Relaxed surfaces of NSb7Al8 (C2)

Miller indices refer to the conventional cell with roughly a = 13.2 Å, b = 5.9 Å, c = 11.8 Å, beta = 116.4°. A slab's termination, or an adsorbate's site, needn't be the most stable one. Unless it was free, the lattice is the bulk crystal's, which may come from another functional.

A (210) slab (40 Al, 5 N and 35 Sb atoms), relaxed in r2SCAN+rVV10 with the first 18 atoms held:
80
Lattice="11.8422 0 0 -5.8057 16.6785 0 0 0 23.5151" pbc="T T F"
Al -4.033 14.646 10.121
Al -1.092 4.159 11.31
Sb 9 2.171 11.644
Al 4.443 8.276 11.607
Sb -2.774 10.475 11.633
Al 4.338 4.075 11.739
Sb 2.733 6.228 11.75
Sb 9.109 6.25 11.727
Al 4.496 12.362 11.691
Sb 3.018 14.548 11.708
Al -1.81 16.234 11.743
Al 4.601 16.663 11.659
Sb 2.774 1.964 11.804
Sb 2.843 10.314 11.84
Al -1.773 12.961 11.805
N -2.903 14.591 11.751
Al -1.13 8.391 12.206
Al -3.995 14.583 13.394
Sb 2.835 14.674 7.028
Sb 2.713 10.534 7.149
Sb 2.446 2.088 7.243
Sb 2.389 6.14 7.195
Sb 9.124 6.332 7.226
Sb 9.037 2.322 7.326
Sb -3.324 14.282 7.475
Al 3.895 4.139 7.902
Al 3.757 8.273 7.936
Al 4.135 12.608 7.931
Al -2.061 16.536 7.952
Al 4.229 16.669 7.953
N -2.787 10.363 8.122
Al -2.052 12.026 8.075
Al -2.013 8.718 8.203
Al -1.334 4.3 8.362
Al 7.663 10.377 9.337
Al 7.626 6.286 9.45
Sb 5.958 8.342 9.387
Al 1.577 14.557 9.404
Al 7.436 2.053 9.502
Sb 0.186 0.086 9.633
Al 1.203 2.578 9.624
Sb 5.924 4.22 9.579
Al 1.167 5.801 9.58
Al 1.548 10.365 9.559
Sb 6.149 12.552 9.647
Sb -0.06 16.616 9.634
N 0.033 4.183 9.711
Sb -0.053 12.497 9.687
Sb 0.017 8.215 9.812
Sb 0.043 4.278 13.717
Al 7.487 2.011 13.848
Sb 6.007 8.22 13.788
N 0 8.342 13.812
Sb -0.033 12.417 13.777
Sb 6.125 12.512 13.794
Sb -5.705 16.639 13.819
Sb -0.001 16.601 13.761
Sb 5.893 4.101 13.942
Al 1.155 6.717 13.93
Al 1.13 9.95 13.895
Al 7.628 10.342 13.894
Al 7.618 6.129 13.988
Al 1.605 14.482 14
Al 1.588 2.143 14.146
Al -1.357 8.364 15.17
N 3.001 2.128 15.338
Al 3.779 0.485 15.351
Al 3.677 3.813 15.351
Al 9.885 4.1 15.403
Al 3.947 8.076 15.436
Al 3.999 12.384 15.375
Al 4.145 16.49 15.52
Al -1.849 12.683 15.607
Sb -3.234 14.878 16.007
Sb 2.605 10.229 16.126
Sb 2.486 6.071 16.238
Sb -2.83 10.313 16.22
Sb 8.649 1.96 16.277
Sb 9.039 6.407 16.26
Sb 2.786 14.452 16.407

A (11-2) slab (24 Al, 3 N and 21 Sb atoms), relaxed in r2SCAN+rVV10 with the first 16 atoms held:
48
Lattice="7.2038 0 0 2.3943 13.6814 0 0 0 25.392" pbc="T T F"
Sb 2.329 3.29 11.318
Al 4.842 4.236 11.377
Sb 4.825 6.877 11.448
Al 7.313 7.753 11.397
N 0.001 0.002 11.491
Al 1.888 0.616 11.507
Al 2.438 11.711 11.548
Sb 7.286 10.415 11.639
Al 6.216 0.644 13.073
Sb 6.045 13.563 13.437
Sb 6.055 3.279 13.468
Al 1.199 4.402 13.469
Al 3.612 7.839 13.59
Sb 8.346 7.03 13.674
Sb 3.574 10.466 13.658
Al 6.211 10.959 14.074
Sb 4.468 6.756 6.821
Sb 6.993 10.445 6.852
Sb 7.154 0.376 7.265
Al 6.764 7.878 7.492
Al 2.14 11.454 7.579
N 2.543 3.347 7.824
Al 4.117 4.244 7.78
Al 2.282 1.55 7.893
Al 1.354 4.148 8.994
Sb 6.083 3.269 9.247
Sb 1.22 6.781 9.194
Al 3.665 7.722 9.211
Al 6.08 11.125 9.283
Sb 3.693 0.053 9.519
Sb 3.57 10.379 9.462
Al 6.314 0.648 9.852
Sb 2.385 13.568 15.436
Al 2.554 0.734 15.75
Sb 2.39 3.444 15.681
Sb 4.913 6.945 15.696
N 7.181 10.303 15.658
Al 4.93 4.233 15.751
Al 7.217 8.327 15.796
Al 9.098 10.933 15.76
Al 5.949 11.131 16.904
Al 5.716 1.169 17.185
Al 7.953 4.717 17.309
Al 3.188 7.978 17.364
Sb 3.533 10.472 17.912
Sb 6.039 13.509 18.04
Sb 8.044 7.238 18.137
Sb 5.794 3.567 18.21
